Relaxed surfaces of HO9Ca4Cd5F (P-3m1)

Miller indices refer to the conventional cell with roughly a = 3.4 Å, c = 51.0 Å. A slab's termination, or an adsorbate's site, needn't be the most stable one. Unless it was free, the lattice is the bulk crystal's, which may come from another functional.

A (0001) slab (8 Ca, 10 Cd, 2 F, 2 H and 18 O atoms), relaxed in r2SCAN+rVV10:
40
Lattice="3.3689 0 0 -1.6844 2.9175 0 0 0 64.1773" pbc="T T F"
F 1.684 0.973 7.184
Ca 0 1.945 8.228
O 0 0 9.563
Cd 1.684 0.973 10.918
O 0 1.945 12.27
Ca 0 0 13.599
O 1.684 0.973 14.925
Cd 0 1.945 16.278
O 0 0 17.606
Cd 1.684 0.973 18.937
O 0 1.945 20.267
Cd 0 0 21.596
O 1.684 0.973 22.948
Ca 0 1.945 24.274
O 0 0 25.602
Cd 1.684 0.973 26.954
O 0 1.945 28.309
Ca 0 0 29.642
O 1.684 0.973 30.863
H 1.684 0.973 31.826
H 0 1.945 32.351
O 0 1.945 33.314
Ca 0 0 34.535
O 1.684 0.973 35.869
Cd 0 1.945 37.223
O 0 0 38.575
Ca 1.684 0.973 39.903
O 0 1.945 41.229
Cd 0 0 42.582
O 1.684 0.973 43.91
Cd 0 1.945 45.241
O 0 0 46.571
Cd 1.684 0.973 47.9
O 0 1.945 49.252
Ca 0 0 50.579
O 1.684 0.973 51.907
Cd 0 1.945 53.26
O 0 0 54.614
Ca 1.684 0.973 55.949
F 0 1.945 56.993

A (0001) slab (8 Ca, 10 Cd, 2 F, 2 H and 18 O atoms), relaxed in r2SCAN+rVV10:
40
Lattice="3.3689 0 0 -1.6844 2.9175 0 0 0 65.4465" pbc="T T F"
H 0 1.945 7.247
O 0 1.945 8.204
Ca 0 0 9.416
O 1.684 0.973 10.753
Cd 0 1.945 12.109
O 0 0 13.461
Ca 1.684 0.973 14.79
O 0 1.945 16.116
Cd 0 0 17.469
O 1.684 0.973 18.798
Cd 0 1.945 20.128
O 0 0 21.459
Cd 1.684 0.973 22.787
O 0 1.945 24.14
Ca 0 0 25.466
O 1.684 0.973 26.794
Cd 0 1.945 28.147
O 0 0 29.5
Ca 1.684 0.973 30.834
F 0 1.945 31.846
F 1.684 0.973 33.6
Ca 0 1.945 34.613
O 0 0 35.946
Cd 1.684 0.973 37.3
O 0 1.945 38.652
Ca 0 0 39.98
O 1.684 0.973 41.306
Cd 0 1.945 42.659
O 0 0 43.987
Cd 1.684 0.973 45.318
O 0 1.945 46.649
Cd 0 0 47.977
O 1.684 0.973 49.33
Ca 0 1.945 50.657
O 0 0 51.985
Cd 1.684 0.973 53.338
O 0 1.945 54.694
Ca 0 0 56.03
O 1.684 0.973 57.243
H 1.684 0.973 58.2

A (0001) slab (16 Ca, 20 Cd, 4 F, 4 H and 36 O atoms), relaxed in r2SCAN+rVV10 with the first 42 atoms held:
80
Lattice="3.3689 0 0 -1.6844 2.9175 0 0 0 115.1103" pbc="T T F"
H 1.684 0.973 31.835
H 0 1.945 32.342
O 0 1.945 33.3
Ca 0 0 34.507
O 1.684 0.973 35.832
Cd 0 1.945 37.169
O 0 0 38.501
Ca 1.684 0.973 39.816
O 0 1.945 41.129
Cd 0 0 42.46
O 1.684 0.973 43.773
Cd 0 1.945 45.087
O 0 0 46.401
Cd 1.684 0.973 47.714
O 0 1.945 49.045
Ca 0 0 50.359
O 1.684 0.973 51.674
Cd 0 1.945 53.005
O 0 0 54.34
Ca 1.684 0.973 55.664
F 0 1.945 56.667
F 1.684 0.973 58.443
Ca 0 1.945 59.446
O 0 0 60.77
Cd 1.684 0.973 62.105
O 0 1.945 63.437
Ca 0 0 64.751
O 1.684 0.973 66.065
Cd 0 1.945 67.397
O 0 0 68.709
Cd 1.684 0.973 70.023
O 0 1.945 71.337
Cd 0 0 72.65
O 1.684 0.973 73.981
Ca 0 1.945 75.295
O 0 0 76.609
Cd 1.684 0.973 77.941
O 0 1.945 79.278
Ca 0 0 80.603
O 1.684 0.973 81.81
H 1.684 0.973 82.768
H 0 1.945 83.275
F 1.684 0.973 7.192
Ca 0 1.945 8.236
O 0 0 9.571
Cd 1.684 0.973 10.926
O 0 1.945 12.279
Ca 0 0 13.608
O 1.684 0.973 14.935
Cd 0 1.945 16.288
O 0 0 17.615
Cd 1.684 0.973 18.945
O 0 1.945 20.275
Cd 0 0 21.602
O 1.684 0.973 22.955
Ca 0 1.945 24.281
O 0 0 25.609
Cd 1.684 0.973 26.961
O 0 1.945 28.316
Ca 0 0 29.65
O 1.684 0.973 30.872
O 0 1.945 84.238
Ca 0 0 85.46
O 1.684 0.973 86.794
Cd 0 1.945 88.149
O 0 0 89.502
Ca 1.684 0.973 90.83
O 0 1.945 92.155
Cd 0 0 93.508
O 1.684 0.973 94.835
Cd 0 1.945 96.165
O 0 0 97.495
Cd 1.684 0.973 98.822
O 0 1.945 100.176
Ca 0 0 101.502
O 1.684 0.973 102.831
Cd 0 1.945 104.184
O 0 0 105.539
Ca 1.684 0.973 106.875
F 0 1.945 107.919
